Relaxed structures from a DFT study of these cases:
- an O vacancy with added S near the interface of amorphous Al2O3 on amorphous InGa3Zn2O8
- an O vacancy near the interface of amorphous Al2O3 on amorphous InGa3Zn2O8

They can include metastable forms and reference structures, such as a clean host or a free molecule. Learned potentials proposed many of the starting structures, and made any amorphous part.

A periodic cell (Al52Ga30In10O157SZn20, charge +2), relaxed in r2SCAN:
270
Lattice="11 0 0 0 11 0 0 0 25.3497" pbc="T T T"
Ga 8.325 3.866 0.235
O 7.913 9.378 0.199
O 0.315 9.893 0.295
In 2.528 3.87 0.411
O 5.527 7.111 0.427
Zn 7.625 0.337 0.684
Zn 3.644 0.641 0.703
Ga 5.55 5.217 0.917
Ga 9.619 9.075 0.929
Ga 3.436 7.286 1.016
O 8.92 5.454 1.062
O 5.902 3.233 1.184
O 3.691 5.418 1.177
In 10.978 6.168 1.244
O 1.534 7.705 1.21
O 3.048 2.274 1.649
O 8.999 2.807 1.623
Zn 10.936 2.852 1.714
O 3.321 10.069 1.734
O 0.411 0.98 1.791
Zn 1.472 9.668 1.922
O 6.301 0.345 2.121
O 9.024 10.551 2.11
O 0.775 4.463 2.304
O 9.86 7.759 2.314
Ga 6.059 2.079 2.58
O 6.032 5.535 2.739
Zn 8.273 6.351 2.708
O 3.984 7.781 2.757
O 7.234 8.001 2.895
Ga 10.317 0.353 3.165
Zn 8.693 3.599 3.31
Ga 2.838 1.979 3.426
Ga 5.655 7.283 3.373
In 7.317 9.995 3.398
Ga 3.89 9.847 3.454
O 0.385 9.792 3.603
O 4.664 2.527 3.801
Zn 4.788 4.561 3.83
O 0.977 6.723 3.854
Ga 10.702 8.034 3.945
O 7.26 2.379 3.966
Ga 1.288 4.82 4.035
O 2.878 0.319 4.128
O 9.978 1.828 4.273
O 8.707 5.211 4.262
Zn 2.816 7.133 4.31
O 5.479 9.737 4.361
O 1.76 2.946 4.506
O 3.136 5.211 4.625
O 8.657 10.623 4.905
O 3.045 8.888 5.031
Zn 1.644 10.26 5.117
O 5.281 7.198 5.183
Ga 8.306 1.454 5.252
Ga 5.536 2.413 5.488
O 5.916 4.238 5.558
O 9.956 7.899 5.587
Zn 10.678 2.921 5.779
O 0.514 4.688 5.762
Ga 4.743 8.842 5.974
O 6.661 1.122 6.167
In 7.814 4.968 6.172
In 2.442 3.818 6.445
Zn 4.819 5.799 6.365
O 8.748 2.836 6.518
O 4.045 2.392 6.612
Zn 10.714 6.271 6.57
In 9.048 9.44 6.633
O 0.534 10.194 6.647
O 4.611 10.429 7.001
O 7.018 9.028 7.151
O 0.918 2.423 7.299
O 1.28 7.036 7.415
O 9.165 5.692 7.497
Ga 6.412 10.758 7.472
Zn 1.452 0.564 7.606
O 6.328 5.919 7.642
O 3.612 5.048 7.662
O 4.233 8.002 7.736
Ga 0.802 8.71 7.795
O 8.61 0.139 7.986
Ga 4.405 1.814 8.297
In 7.96 2.199 8.489
Zn 2.877 6.68 8.53
O 10.035 8.844 8.498
Ga 3.855 9.73 8.619
O 6.066 1.138 8.739
O 3.056 0.686 8.754
In 6.166 7.744 8.77
Ga 5.463 4.756 8.916
O 2.039 9.371 8.942
Ga 0.258 2.626 9.036
O 7.125 3.964 9.243
Zn 8.779 5.074 9.272
O 0.183 0.741 9.402
O 4.457 3.218 9.514
O 9.611 3.148 9.56
O 5.483 9.655 9.599
Ga 9.513 10.822 9.641
O 1.509 3.808 9.685
O 4.864 6.233 9.886
Ga 9.475 7.846 9.981
O 7.72 7.31 10.141
Zn 1.843 0.033 10.232
O 10.131 6.182 10.263
O 8.169 0.936 10.469
O 2.221 6.789 10.491
Zn 6.213 0.225 10.601
Ga 3.017 3.206 10.607
In 0.792 5.276 11.029
O 9.704 9.443 10.965
O 2.948 9.875 11.263
O 2.49 1.651 11.425
Ga 4.147 6.077 11.567
Ga 2.247 8.274 11.608
In 9.094 2.433 11.676
O 3.173 4.489 11.924
Zn 7.49 6.457 11.878
O 0.018 3.303 12.115
O 10.552 0.716 12.191
O 5.327 0.811 12.222
O 8.475 4.521 12.191
O 5.768 5.845 12.452
Zn 3.603 0.104 12.57
Ga 10.496 9.915 12.597
Ga 1.081 1.597 12.654
O 3.548 7.476 12.686
O 0.726 8.463 12.772
O 0.79 5.672 13.072
O 8.064 1.738 13.462
O 7.944 7.56 13.47
O 1.871 0.091 13.567
O 5.383 3.337 13.65
Zn 3.461 3.409 13.6
Ga 6.189 1.54 13.698
Al 0.28 4.117 13.754
S 9.001 4.587 13.789
O 1.601 2.813 13.95
Al 5.741 5.015 13.956
Al 0.681 7.135 14.013
O 9.681 10.214 14.244
Ga 6.893 8.82 14.287
Al 3.708 7.566 14.441
O 6.512 10.573 14.443
Ga 9.164 0.997 14.756
O 4.221 5.728 14.872
O 10.242 7.43 14.945
Al 8.574 6.549 14.97
O 2.082 6.89 15.048
O 5.447 7.885 15.03
O 3.307 9.287 15.026
O 6.845 5.661 15.176
Al 1.989 10.505 15.229
O 5.497 1.634 15.516
O 10.447 2.205 15.526
O 0.693 4.404 15.601
Al 9.947 9.06 15.59
O 3.152 3.549 15.68
Al 1.477 2.614 15.831
Al 2.47 5.269 15.771
O 8.209 8.495 15.908
O 2.199 1.014 16.121
O 0.57 9.694 16.059
Al 6.404 0.27 16.198
O 8.221 0.442 16.247
Al 5.392 6.304 16.233
Al 9.786 3.726 16.398
O 9.013 5.37 16.395
Al 4.681 2.967 16.45
Al 4.131 9.153 16.621
O 8.049 3.078 16.704
O 5.53 4.47 16.904
O 5.76 9.753 16.882
Al 7.338 4.72 17.012
O 4.148 7.44 17.1
Al 6.992 8.524 17.179
O 6.726 6.768 17.376
O 2.618 5.378 17.544
O 2.914 10.06 17.487
Al 8.143 1.579 17.643
O 1.399 2.757 17.736
O 4.136 2.07 17.849
Al 1.102 9.574 17.823
Al 2.742 0.874 17.947
O 6.521 1.012 17.996
O 10.052 3.425 18.177
O 1.48 7.886 18.225
Al 2.955 6.964 18.298
O 10.361 9.127 18.412
Al 1.464 4.407 18.472
O 1.03 0.28 18.55
O 9.46 0.916 18.624
Al 10.984 1.91 18.626
O 0.211 5.609 18.62
O 7.348 8.682 18.841
O 7.644 4.85 18.885
Al 10.867 7.389 19.028
Al 9.547 4.979 19.076
Al 7.443 6.807 19.066
Al 5.203 1.518 19.213
O 9.173 6.782 19.157
Al 9.541 10.31 19.478
O 3.477 0.687 19.704
O 4.846 9.144 19.774
O 3.574 6.738 19.914
Al 6.503 9.795 19.989
O 6.109 2.883 20.129
O 2.074 4.242 20.156
O 6.135 6.427 20.179
O 0.625 1.94 20.277
Al 1.145 0.159 20.462
O 5.923 0.457 20.522
Al 6.261 4.648 20.482
O 2.07 9.604 20.497
O 8.146 10.355 20.498
Al 3.759 10.179 20.74
O 9.928 4.624 20.759
O 0.314 7.361 20.752
Al 5.062 7.676 20.933
O 10.587 10.408 20.86
Al 3.091 5.465 20.984
Al 1.474 3.003 21.318
O 4.531 4.543 21.417
Al 6.753 1.767 21.458
Al 1.789 8.115 21.589
O 6.504 8.775 21.555
Al 0.197 5.748 21.657
O 8.399 2.357 21.939
O 3.648 8.423 21.936
O 7.308 4.863 21.993
O 1.967 6.252 22.073
Al 7.877 9.697 22.11
Al 8.951 4.169 22.169
O 1.238 0.396 22.256
O 2.854 2.422 22.276
O 0.618 3.99 22.454
O 4.092 10.936 22.46
Al 10.82 10.232 22.64
Al 4.303 3.325 22.659
O 5.773 2.384 22.835
O 5.205 6.686 22.836
O 9.323 9.058 22.831
O 9.891 5.942 22.869
O 7.262 0.177 22.954
Al 2.676 0.806 23.07
O 0.96 8.843 23.077
Al 6.646 5.833 23.334
Al 8.679 1.557 23.519
Al 4.299 8.03 23.527
Al 5.525 10.894 23.538
Al 9.376 7.436 23.591
O 10.127 0.549 23.895
O 9.358 3.586 23.929
O 7.66 7.153 23.975
Al 0.113 3.957 24.107
O 5.515 9.214 24.137
O 4.169 3.541 24.404
O 2.21 0.531 24.711
O 6.662 4.627 24.712
O 2.982 7.973 24.657
Al 5.8 2.627 24.757
Al 1.159 8.379 24.812
O 5.182 0.919 24.918
O 7.613 1.978 24.896
O 0.984 5.175 25.006
O 10.384 7.681 25.019
Al 6.691 8.226 25.049
O 0.637 2.603 25.119
Al 0.516 0.753 25.27

A periodic cell (Al52Ga30In10O157SZn20, charge +3, net moment 1 μB), relaxed in r2SCAN:
270
Lattice="11 0 0 0 11 0 0 0 25.3497" pbc="T T T"
O 7.917 9.379 0.2
Ga 8.325 3.851 0.255
O 0.31 9.874 0.288
In 2.515 3.863 0.448
O 5.516 7.091 0.408
Zn 7.644 0.339 0.7
Zn 3.641 0.631 0.71
Ga 5.543 5.201 0.932
Ga 9.619 9.062 0.93
Ga 3.431 7.274 1.018
O 8.923 5.434 1.081
O 5.905 3.22 1.202
O 3.687 5.407 1.203
O 1.532 7.691 1.212
In 10.979 6.152 1.252
O 8.999 2.787 1.64
O 3.045 2.257 1.662
Zn 10.933 2.829 1.727
O 3.313 10.057 1.735
O 0.414 0.957 1.796
Zn 1.466 9.654 1.921
O 6.299 0.333 2.12
O 9.024 10.538 2.114
O 0.791 4.439 2.299
O 9.854 7.746 2.315
Ga 6.054 2.061 2.593
O 6.035 5.526 2.746
Zn 8.27 6.342 2.718
O 3.987 7.773 2.754
O 7.223 7.993 2.874
Ga 10.316 0.336 3.169
Zn 8.68 3.596 3.316
Ga 2.832 1.962 3.436
Ga 5.654 7.272 3.377
In 7.309 9.983 3.393
Ga 3.885 9.838 3.451
O 0.38 9.773 3.607
O 4.657 2.514 3.811
Zn 4.784 4.546 3.825
O 0.971 6.703 3.845
Ga 10.699 8.017 3.944
O 7.257 2.368 3.975
Ga 1.286 4.806 4.035
O 2.875 0.304 4.138
O 9.979 1.806 4.283
O 8.703 5.203 4.277
Zn 2.811 7.119 4.287
O 5.471 9.735 4.364
O 1.754 2.933 4.515
O 3.135 5.199 4.632
O 8.64 10.61 4.904
O 3.034 8.869 5.022
Zn 1.638 10.241 5.114
O 5.279 7.193 5.184
Ga 8.305 1.444 5.255
Ga 5.526 2.409 5.496
O 5.909 4.229 5.56
O 9.956 7.88 5.59
Zn 10.677 2.913 5.771
O 0.511 4.681 5.764
Ga 4.724 8.836 5.964
O 6.66 1.133 6.185
In 7.807 4.954 6.186
Zn 4.805 5.785 6.347
In 2.44 3.807 6.441
O 8.753 2.825 6.527
O 4.038 2.379 6.624
Zn 10.696 6.248 6.574
In 9.027 9.415 6.615
O 0.539 10.175 6.654
O 4.594 10.416 7.007
O 6.993 9.018 7.13
O 0.911 2.427 7.307
O 9.152 5.687 7.527
O 1.241 7.013 7.458
Ga 6.398 10.751 7.45
Zn 1.438 0.568 7.587
O 6.314 5.909 7.633
O 3.611 5.032 7.668
O 4.195 7.992 7.719
Ga 0.797 8.703 7.805
O 8.589 0.115 7.955
Ga 4.386 1.789 8.308
In 7.935 2.162 8.476
Zn 2.86 6.664 8.52
O 10.019 8.847 8.508
Ga 3.829 9.716 8.623
In 6.132 7.741 8.716
O 3.029 0.66 8.751
O 6.044 1.101 8.751
Ga 5.431 4.741 8.894
Ga 0.227 2.607 9.029
O 2.023 9.322 8.99
O 7.094 3.932 9.206
Zn 8.747 5.032 9.284
O 0.155 0.716 9.371
O 4.428 3.201 9.52
O 9.582 3.109 9.593
O 5.436 9.61 9.627
Ga 9.505 10.744 9.592
O 1.451 3.787 9.736
O 4.849 6.227 9.871
Ga 9.479 7.804 9.972
O 7.691 7.374 10.098
Zn 1.807 0.034 10.232
O 10.082 6.132 10.326
O 8.16 0.847 10.45
O 2.212 6.757 10.524
Zn 6.19 0.182 10.6
Ga 2.99 3.198 10.61
O 9.683 9.392 10.966
In 0.774 5.254 11.089
O 2.917 9.899 11.281
O 2.49 1.644 11.44
Ga 4.072 6.094 11.527
In 9.134 2.295 11.641
Ga 2.229 8.292 11.584
Zn 7.23 6.86 11.848
O 3.126 4.501 11.925
O 10.605 0.649 12.135
O 5.337 0.793 12.245
O 10.98 3.214 12.209
O 8.42 4.462 12.169
O 5.717 5.911 12.429
Zn 3.606 0.105 12.582
Ga 10.474 9.868 12.586
Ga 1.101 1.553 12.688
O 3.529 7.501 12.675
O 0.707 8.417 12.746
O 0.639 5.578 13.153
O 8.058 1.833 13.435
O 7.883 7.727 13.453
O 1.887 0.084 13.606
Zn 3.495 3.396 13.574
O 5.399 3.388 13.605
S 9.008 4.789 13.58
Ga 6.185 1.579 13.702
Al 0.272 3.939 13.854
Al 5.708 5.072 13.927
O 1.702 2.784 13.971
Al 0.656 7.112 14.004
O 9.692 10.268 14.236
Ga 6.869 8.962 14.336
Al 3.693 7.607 14.423
O 6.585 10.71 14.502
Ga 9.147 1.058 14.712
O 4.232 5.796 14.87
O 10.216 7.509 14.895
Al 8.528 6.708 14.953
O 2.071 6.902 15.023
O 3.325 9.312 15.018
O 6.865 5.721 15.096
O 5.44 7.981 15.063
O 10.44 2.399 15.222
Al 2.014 10.521 15.268
O 5.519 1.708 15.525
O 0.736 4.414 15.629
Al 9.964 9.132 15.592
O 3.201 3.603 15.711
Al 2.492 5.312 15.782
Al 1.603 2.659 15.869
O 8.216 8.551 15.903
O 0.589 9.721 16.077
O 2.231 1.034 16.166
O 9.055 5.437 16.229
Al 5.404 6.351 16.231
Al 6.498 0.415 16.276
O 8.332 0.554 16.275
Al 9.823 3.801 16.32
Al 4.723 3.011 16.484
O 8.068 3.154 16.471
Al 4.215 9.178 16.582
O 5.563 4.533 16.853
Al 7.378 4.763 16.892
O 5.823 9.858 16.916
O 4.192 7.476 17.122
Al 7.02 8.579 17.205
O 6.768 6.813 17.321
O 2.954 10.032 17.466
O 2.657 5.414 17.559
Al 8.305 1.787 17.654
O 1.342 2.812 17.734
Al 1.125 9.551 17.837
O 4.155 2.092 17.868
Al 2.819 0.813 17.978
O 6.634 1.231 17.98
O 9.877 3.26 18.097
O 1.489 7.849 18.211
Al 3.005 6.999 18.322
O 10.379 9.098 18.403
Al 1.517 4.432 18.479
O 0.155 5.512 18.52
O 1.087 0.269 18.555
O 9.505 0.861 18.635
Al 0.009 1.868 18.633
O 7.711 4.85 18.715
O 7.369 8.659 18.866
Al 7.456 6.752 19.029
Al 10.867 7.343 18.997
Al 9.519 4.93 19.061
Al 5.272 1.56 19.212
O 9.185 6.756 19.179
Al 9.548 10.271 19.484
O 3.542 0.658 19.699
O 4.875 9.118 19.792
O 3.585 6.731 19.947
Al 6.53 9.769 20.02
O 6.105 2.919 20.182
O 2.061 4.265 20.177
O 6.145 6.378 20.158
O 0.648 1.924 20.279
Al 1.153 0.132 20.469
O 5.988 0.466 20.479
O 2.088 9.582 20.479
O 8.172 10.318 20.525
Al 6.151 4.646 20.63
O 9.921 4.581 20.738
O 0.362 7.296 20.704
Al 3.776 10.151 20.746
O 10.608 10.365 20.857
Al 3.068 5.482 21.028
Al 5.094 7.655 20.962
Al 1.47 2.996 21.328
Al 6.764 1.754 21.49
O 4.487 4.543 21.484
Al 1.797 8.1 21.591
O 6.519 8.755 21.58
Al 0.195 5.727 21.66
O 3.656 8.42 21.946
O 8.403 2.363 21.952
O 7.293 4.864 22.036
O 1.957 6.252 22.125
Al 7.885 9.689 22.139
Al 8.948 4.176 22.176
O 1.25 0.366 22.255
O 2.841 2.407 22.29
O 0.606 3.983 22.457
O 4.112 10.936 22.451
Al 10.823 10.215 22.646
Al 4.278 3.301 22.709
O 9.861 5.935 22.835
O 5.221 6.687 22.821
O 7.25 0.183 22.947
O 5.767 2.389 22.852
O 9.33 9.049 22.853
Al 2.683 0.781 23.074
O 0.956 8.819 23.069
Al 6.647 5.837 23.384
Al 8.703 1.58 23.535
Al 4.304 8.022 23.538
Al 9.374 7.423 23.597
Al 5.528 10.885 23.555
O 10.135 0.547 23.891
O 9.362 3.577 23.94
O 7.665 7.15 24.007
Al 0.12 3.93 24.119
O 5.516 9.207 24.151
O 4.16 3.528 24.442
O 2.213 0.507 24.711
O 6.659 4.617 24.736
O 2.98 7.956 24.657
Al 5.801 2.616 24.779
Al 1.157 8.356 24.81
O 5.178 0.913 24.927
O 7.616 1.973 24.906
O 0.978 5.16 25.009
O 10.388 7.654 25.02
O 0.641 2.581 25.129
Al 6.69 8.226 25.075
Al 0.521 0.734 25.275

A periodic cell (Al52Ga30In10O157SZn20), relaxed in r2SCAN:
270
Lattice="11 0 0 0 11 0 0 0 25.3497" pbc="T T T"
Ga 8.344 3.889 0.239
O 7.846 9.369 0.228
O 0.259 9.895 0.265
In 2.492 3.907 0.421
Zn 7.534 0.319 0.711
Zn 3.581 0.702 0.686
O 5.62 7.188 0.781
Ga 9.564 9.084 0.926
Ga 5.528 5.232 0.963
Ga 3.378 7.329 1.023
O 5.761 3.193 1.209
O 3.666 5.466 1.166
O 8.907 5.45 1.192
O 1.471 7.718 1.211
In 10.94 6.177 1.261
O 8.966 2.818 1.627
O 0.344 0.976 1.743
O 2.965 2.313 1.68
Zn 10.916 2.862 1.703
O 3.277 10.109 1.707
Zn 1.425 9.733 1.875
O 8.962 10.55 2.129
O 6.261 0.366 2.191
O 9.839 7.793 2.332
O 0.75 4.466 2.351
Ga 6.031 2.11 2.624
O 5.995 5.504 2.805
Zn 8.285 6.414 2.812
O 3.891 7.832 2.775
Ga 10.267 0.381 3.139
O 7.237 8.008 3.131
Zn 8.685 3.723 3.269
Ga 5.593 7.293 3.275
Ga 3.832 9.878 3.428
Ga 2.816 2.048 3.462
In 7.27 10.023 3.476
O 0.368 9.844 3.573
O 7.267 2.493 3.942
O 4.641 2.566 3.872
Zn 4.75 4.595 3.903
O 0.948 6.728 3.893
Ga 10.714 8.088 3.94
O 2.862 0.372 4.1
Ga 1.254 4.826 4.095
O 10.024 1.871 4.247
O 8.719 5.254 4.349
Zn 2.791 7.155 4.358
O 5.392 9.814 4.39
O 1.744 2.959 4.601
O 3.096 5.217 4.701
O 8.654 10.718 4.909
O 2.917 8.955 5.029
O 5.093 7.263 5.117
Zn 1.583 10.411 5.087
Ga 8.328 1.564 5.179
Ga 5.501 2.499 5.563
O 5.909 4.306 5.62
O 10.028 8.032 5.609
Zn 10.75 2.888 5.841
O 0.524 4.712 5.849
Ga 4.59 8.898 5.948
O 6.675 1.204 6.12
In 7.818 4.985 6.277
Zn 4.822 5.892 6.366
O 8.809 2.872 6.477
Zn 10.74 6.366 6.542
In 2.443 3.886 6.561
O 0.536 10.351 6.636
O 4.068 2.481 6.748
In 9.141 9.621 6.668
O 4.52 10.495 6.972
O 7.091 9.222 7.157
Ga 6.296 10.851 7.347
O 0.967 2.462 7.444
O 1.382 7.082 7.369
O 9.201 5.831 7.514
O 6.312 6.125 7.617
Ga 0.905 8.779 7.655
Zn 1.511 0.595 7.771
O 3.69 5.133 7.75
O 4.199 8.105 7.774
O 8.909 0.248 8.106
In 8.061 2.187 8.439
O 10.183 8.826 8.363
Ga 4.485 1.963 8.456
Zn 2.906 6.769 8.616
O 6.144 1.169 8.699
O 7.121 4.015 8.748
In 6.18 7.909 8.719
Ga 3.86 9.855 8.666
O 2.016 9.632 8.809
O 3.175 0.801 8.914
Ga 5.451 4.883 8.873
Ga 0.369 2.757 9.226
Zn 8.829 5.03 9.194
O 9.638 3.231 9.488
O 5.471 9.742 9.623
O 0.281 0.912 9.721
O 4.563 3.336 9.675
O 1.679 3.979 9.71
Ga 9.613 0.021 9.838
Ga 9.538 7.989 9.801
O 4.972 6.328 9.997
O 7.769 7.65 9.989
Zn 1.939 0.094 10.367
O 9.975 6.294 10.393
O 2.108 6.999 10.487
Zn 6.329 0.254 10.568
O 8.223 1.071 10.557
Ga 3.097 3.336 10.778
O 9.876 9.505 10.949
In 0.784 5.472 10.986
O 3.004 9.806 11.27
O 2.48 1.762 11.525
Zn 8.056 6.448 11.476
In 9.079 2.651 11.797
O 0.007 3.601 11.781
O 7.907 4.502 11.779
Ga 4.499 6.262 11.762
Ga 2.244 8.277 11.837
O 3.486 4.666 12.013
O 5.339 0.984 12.069
Zn 3.76 0.068 12.533
O 6.195 6.447 12.6
O 10.393 1.13 12.819
Ga 1.175 1.458 12.837
Ga 9.882 9.078 12.782
O 3.605 7.477 12.892
O 8.524 7.778 12.919
O 0.666 8.307 12.928
O 0.915 5.661 13.127
Al 7.018 4.88 13.268
O 8.019 1.687 13.449
Ga 6.221 1.866 13.404
O 5.782 3.653 13.506
Al 0.317 4.07 13.454
O 2.055 10.994 13.519
Ga 6.827 8.088 13.69
Zn 3.874 4.045 13.779
O 6.559 9.883 13.794
O 1.43 2.852 14.004
Al 0.744 7.025 14.2
S 9.359 4.243 14.332
O 9.713 9.982 14.365
Ga 9.419 0.898 14.53
O 7.264 5.742 14.825
Al 3.751 7.491 14.758
O 4.166 5.675 15.006
O 5.552 1.355 15.109
O 5.671 7.627 15.136
O 3.389 9.265 15.092
O 2.102 6.817 15.248
O 10.361 7.255 15.235
Al 2.037 10.443 15.181
Al 6.501 10.8 15.281
O 3.302 3.409 15.558
Al 8.829 6.349 15.587
O 10.546 1.919 15.837
Al 1.46 2.525 15.841
Al 5.742 5.83 15.816
O 8.095 0.297 15.927
Al 2.554 5.153 15.922
Al 9.955 8.943 15.867
O 2.283 0.959 16.029
O 8.277 8.117 16.002
O 0.666 9.64 16.03
O 0.914 4.281 16.135
Al 4.813 2.663 16.184
Al 9.802 3.496 16.485
O 5.809 4.114 16.525
O 5.779 9.797 16.527
Al 4.115 9.32 16.736
Al 6.649 8.212 16.772
O 8.114 2.817 17.022
O 8.965 5.16 16.956
O 4.118 7.624 17.083
O 6.648 6.39 17.276
Al 7.338 4.377 17.404
Al 8.034 1.143 17.494
O 2.923 10.176 17.593
O 4.374 1.899 17.666
O 2.709 5.321 17.661
O 1.605 2.512 17.823
Al 1.16 9.595 17.771
Al 2.738 0.998 17.922
O 10.256 9.08 18.134
O 10.361 3.43 18.245
Al 1.246 4.338 18.238
Al 2.945 6.987 18.21
O 1.47 7.941 18.245
O 6.605 0.59 18.36
O 9.447 0.777 18.497
O 6.987 8.566 18.481
O 0.974 0.176 18.607
Al 0.005 1.778 18.592
O 0.163 5.718 18.552
Al 9.523 5.049 18.989
Al 7.319 6.842 18.97
Al 10.819 7.415 18.968
O 7.568 4.758 19.121
O 9.059 6.849 19.144
Al 5.201 1.531 19.225
Al 6.464 10.057 19.418
Al 9.533 10.212 19.369
O 3.47 0.899 19.675
O 4.815 9.331 19.671
O 3.523 6.814 19.842
O 6.015 2.897 20.142
O 1.922 4.254 20.052
O 6.032 6.444 20.127
O 0.544 1.86 20.296
O 8.042 10.088 20.273
Al 1.075 0.113 20.499
Al 6.208 4.692 20.537
O 2.193 9.71 20.607
O 5.782 0.449 20.651
O 9.862 4.679 20.702
O 0.283 7.455 20.684
Al 4.979 7.822 20.684
Al 3.866 10.45 20.701
Al 2.994 5.472 20.828
O 10.528 10.285 20.791
Al 1.379 3.036 21.237
O 4.433 4.595 21.398
Al 6.632 1.812 21.495
Al 0.129 5.802 21.562
Al 1.815 8.121 21.552
O 6.328 8.576 21.654
O 3.672 8.205 21.929
Al 7.684 9.567 21.93
O 8.312 2.338 21.983
O 7.247 4.872 22.046
O 1.886 6.228 21.97
O 2.756 2.435 22.246
Al 8.928 4.199 22.158
O 1.093 0.359 22.298
O 0.504 3.977 22.413
O 3.994 10.923 22.508
Al 10.704 10.154 22.609
Al 4.191 3.385 22.669
O 9.173 9.047 22.748
O 9.857 6.02 22.789
O 7.176 0.093 22.886
O 5.688 2.459 22.857
O 0.884 8.794 23.049
Al 2.558 0.818 23.055
Al 8.509 1.357 23.476
Al 6.635 5.762 23.459
O 5.06 6.382 23.487
Al 4.271 7.904 23.525
Al 9.309 7.459 23.564
Al 5.447 10.794 23.556
O 10.014 0.481 23.883
O 9.302 3.76 23.952
Al 0.067 3.979 24.081
O 7.639 7.101 24.061
O 5.436 9.137 24.187
O 4.079 3.487 24.429
O 2.142 0.574 24.713
O 2.933 8.008 24.666
Al 5.743 2.604 24.775
O 6.678 4.571 24.835
Al 1.102 8.372 24.794
O 5.163 0.871 24.922
O 7.57 1.924 24.882
O 0.942 5.18 25.015
O 10.314 7.69 25.01
O 0.542 2.61 25.094
Al 6.639 8.185 25.091
Al 0.425 0.761 25.224
